Monoclinic CsSiH from first principles

This crystal was built from KSnH (P21/m; itself a constructed crystal) by replacing K by Cs, then replacing Sn by Si.

We optimised the atoms and lattice with plane-wave PBEsol in VASP, keeping the symmetry. We then ran the hybrid HSE06 (VASP) on the result. For comparison we relaxed it with the machine-learned potential PET-MAD-S 1.6 and r2SCAN (GPAW).

Computing times, on virtual CPUs of a shared AMD EPYC server
Method | k-points | One run
PBEsol (VASP) | 5×5×4 | not given
r2SCAN (GPAW) | 5×5×4 | 1.7 min on 2 CPUs
LMBJ (VASP) | 5×5×4 | not given
HSE06 (VASP) | 3×3×2 | not given
HSE03 (VASP) | 3×3×2 | not given
RPA@r2SCAN (VASP) | n/a | not given
PET-MAD-S 1.6 | n/a | under 1 s on 1 CPU
One run is the wall time to compute the 6-atom cell from scratch, at fixed geometry with those k-points, plus any analysis of its bands, orbitals and charges, which differs between methods. The RPA's time for a cell covers about twenty starts of its program, on the primitive cell and several k-meshes, which count as one run.

data_CsSiH
_symmetry_space_group_name_H-M 'P21/m'
_symmetry_Int_Tables_number 11
_cell_length_a 5.34
_cell_length_b 4.03
_cell_length_c 7.523
_cell_angle_alpha 90
_cell_angle_beta 108.81
_cell_angle_gamma 90
loop_
_atom_site_label
_atom_site_fract_x
_atom_site_fract_y
_atom_site_fract_z
H1 0.8537 0.25 0.0784
Cs1 0.1652 0.75 0.3078
Si1 0.5738 0.25 0.1004

Cs has 3 H at 2.82 to 2.87 Å.

At 0 K, PBEsol finds no imaginary vibration at the zone centre, though r2SCAN finds almost no stiffness against one strain. The RPA's numerical error is about 5 meV per atom in a crystal with a clear gap and 15 in one without, or at times three times that, so it doesn't resolve smaller differences. In RPA@r2SCAN (VASP), at the PBEsol geometry and so with some strain energy, this crystal's formation energy from the elements is −0.143 eV/atom.

Property | PBEsol | HSE06 | PET-MAD-S 1.6 | r2SCAN
Band gap (eV) | 0.30 | 0.93 | n/a | 0.64
Formation energy (eV/atom) | −0.125 | n/a | −0.147 | −0.151
Volume per atom (Å³) | 25.54 | n/a | 27.06 | 27.03
Bulk modulus (GPa) | 15 | n/a | 17 | n/a
Harmonic-mean electron mass (m_e) | 0.319 | n/a | n/a | 0.334
Harmonic-mean hole mass (m_e) | 0.79 | n/a | n/a | 0.97
Shear modulus (GPa) | 7 | n/a | 10 | n/a
Debye temperature from elasticity (K) | 159 | n/a | 192 | n/a

In PBEsol the gap is indirect; the valence edge is mainly Si p.